Relaxed surfaces of Te24CaY8Bi7 (R3m)

Miller indices refer to the conventional cell with roughly a = 8.8 Å, c = 65.0 Å. A slab's termination, or an adsorbate's site, needn't be the most stable one. Unless it was free, the lattice is the bulk crystal's, which may come from another functional.

A (0001) slab (7 Bi, 1 Ca, 24 Te and 8 Y atoms), relaxed in RPBE with the first 24 atoms held:
40
Lattice="8.8098 0 0 -4.4049 7.6295 0 0 0 33.7341" pbc="T T F"
Te 0 2.543 11.487
Te 4.405 2.543 11.489
Te -2.203 6.358 11.487
Te 2.203 6.358 11.487
Y 0 0 13.481
Y 4.405 0.003 13.477
Y 2.205 3.813 13.477
Y 6.604 3.813 13.477
Te 2.202 1.271 15.063
Te 6.608 1.271 15.063
Te 0 5.086 15.058
Te 4.405 5.087 15.063
Te 4.405 2.543 18.615
Te 0 2.651 18.555
Te -2.109 6.304 18.555
Te 2.109 6.304 18.555
Ca 0 0 20.191
Y -2.198 3.817 20.22
Y 2.198 3.817 20.22
Y 0 7.624 20.22
Te 2.225 1.284 22.21
Te 6.585 1.284 22.21
Te 0 5.086 22.212
Te 4.405 5.061 22.21
Te 0 0 7.601
Te 4.405 0 7.601
Te -2.203 3.815 7.601
Te 2.203 3.815 7.601
Bi 2.202 1.271 9.328
Bi 6.608 1.271 9.328
Bi 0 5.086 9.328
Bi 4.405 5.087 9.328
Y 4.405 2.543 24.021
Bi 0 2.571 24.469
Bi -2.178 6.344 24.469
Bi 2.178 6.344 24.469
Te 4.405 0.109 26.04
Te 2.297 3.76 26.04
Te 6.513 3.76 26.04
Te 0 0 26.165

A (0001) slab with CO added as an adsorbate (7 Bi, 1 C, 1 Ca, 1 O, 24 Te and 8 Y atoms), relaxed in RPBE with the first 32 atoms held:
42
Lattice="8.8098 0 0 -4.4049 7.6295 0 0 0 33.7341" pbc="T T F"
Te 0 0 6.319
Te 4.405 0.109 6.444
Te 2.297 3.76 6.444
Te 6.513 3.76 6.444
Bi 0 2.571 8.015
Bi -2.178 6.344 8.015
Bi 2.178 6.344 8.015
Y 4.405 2.543 8.463
Te 2.225 1.284 10.275
Te 6.585 1.284 10.275
Te 0 5.086 10.272
Te 4.405 5.061 10.275
Ca 0 0 12.294
Y -2.198 3.817 12.264
Y 2.198 3.817 12.264
Y 0 7.624 12.264
Te 4.405 2.543 13.869
Te 0 2.651 13.93
Te -2.109 6.304 13.93
Te 2.109 6.304 13.93
Te 2.202 1.271 17.421
Te 6.608 1.271 17.421
Te 0 5.086 17.426
Te 4.405 5.087 17.421
Y 0 0 19.003
Y 4.405 0.003 19.007
Y 2.205 3.813 19.007
Y 6.604 3.813 19.007
Te 0 2.543 20.998
Te 4.405 2.543 20.995
Te -2.203 6.358 20.998
Te 2.203 6.358 20.998
Bi 2.201 1.269 23.161
Bi 6.607 1.269 23.161
Bi 0 5.084 23.162
Bi 4.405 5.086 23.161
Te 2.203 3.813 24.889
Te 6.607 3.812 24.89
Te -0.001 7.627 24.89
Te 4.403 7.629 24.889
O -3.005 6.893 29.075
C -2.558 5.903 29.421

A (0001) slab with CO2H added as an adsorbate (7 Bi, 1 C, 1 Ca, 1 H, 2 O, 24 Te and 8 Y atoms), relaxed in RPBE with the first 32 atoms held:
44
Lattice="8.8098 0 0 -4.4049 7.6295 0 0 0 33.7341" pbc="T T F"
Te 0 0 6.351
Te 4.405 0 6.351
Te -2.203 3.815 6.351
Te 2.203 3.815 6.351
Bi 2.202 1.271 8.078
Bi 6.608 1.271 8.078
Bi 0 5.086 8.078
Bi 4.405 5.087 8.078
Te 0 2.543 10.237
Te 4.405 2.543 10.239
Te -2.203 6.358 10.237
Te 2.203 6.358 10.237
Y 0 0 12.231
Y 4.405 0.003 12.227
Y 2.205 3.813 12.227
Y 6.604 3.813 12.227
Te 2.202 1.271 13.813
Te 6.608 1.271 13.813
Te 0 5.086 13.808
Te 4.405 5.087 13.813
Te 0 2.651 17.305
Te -2.109 6.304 17.305
Te 2.109 6.304 17.305
Te 4.405 2.543 17.365
Ca 0 0 18.941
Y -2.198 3.817 18.97
Y 2.198 3.817 18.97
Y 0 7.624 18.97
Te 2.225 1.284 20.96
Te 6.585 1.284 20.96
Te 0 5.086 20.962
Te 4.405 5.061 20.96
Y 4.408 2.575 22.718
Bi 0.001 2.513 23.099
Bi -2.297 6.228 23.116
Bi 2.347 6.162 23.086
Te 4.422 0.06 24.629
Te 2.298 3.693 24.765
Te 6.523 3.705 24.764
Te 4.405 7.588 24.857
H 5.198 1.939 26.654
C 4.193 0.316 26.906
O 4.8 1.412 27.383
O -0.81 7.145 27.557

A (0001) slab with CO2H added as an adsorbate (7 Bi, 1 C, 1 Ca, 1 H, 2 O, 24 Te and 8 Y atoms), relaxed in RPBE with the first 32 atoms held:
44
Lattice="8.8098 0 0 -4.4049 7.6295 0 0 0 33.7341" pbc="T T F"
Te 0 0 6.351
Te 4.405 0 6.351
Te -2.203 3.815 6.351
Te 2.203 3.815 6.351
Bi 2.202 1.271 8.078
Bi 6.608 1.271 8.078
Bi 0 5.086 8.078
Bi 4.405 5.087 8.078
Te 0 2.543 10.237
Te 4.405 2.543 10.239
Te -2.203 6.358 10.237
Te 2.203 6.358 10.237
Y 0 0 12.231
Y 4.405 0.003 12.227
Y 2.205 3.813 12.227
Y 6.604 3.813 12.227
Te 2.202 1.271 13.813
Te 6.608 1.271 13.813
Te 0 5.086 13.808
Te 4.405 5.087 13.813
Te 0 2.651 17.305
Te -2.109 6.304 17.305
Te 2.109 6.304 17.305
Te 4.405 2.543 17.365
Ca 0 0 18.941
Y -2.198 3.817 18.97
Y 2.198 3.817 18.97
Y 0 7.624 18.97
Te 2.225 1.284 20.96
Te 6.585 1.284 20.96
Te 0 5.086 20.962
Te 4.405 5.061 20.96
Y 4.41 2.542 22.727
Bi 0.007 2.577 23.117
Bi -2.026 6.247 23.069
Bi 2.083 6.312 23.146
Te 6.542 3.756 24.735
Te 4.395 0.085 24.757
Te 2.283 3.736 24.764
Te 0.006 0.013 24.888
H 0.721 2.202 26.7
C 8.36 0.712 27.059
O 0.214 1.808 27.445
O 7.621 0.068 27.74
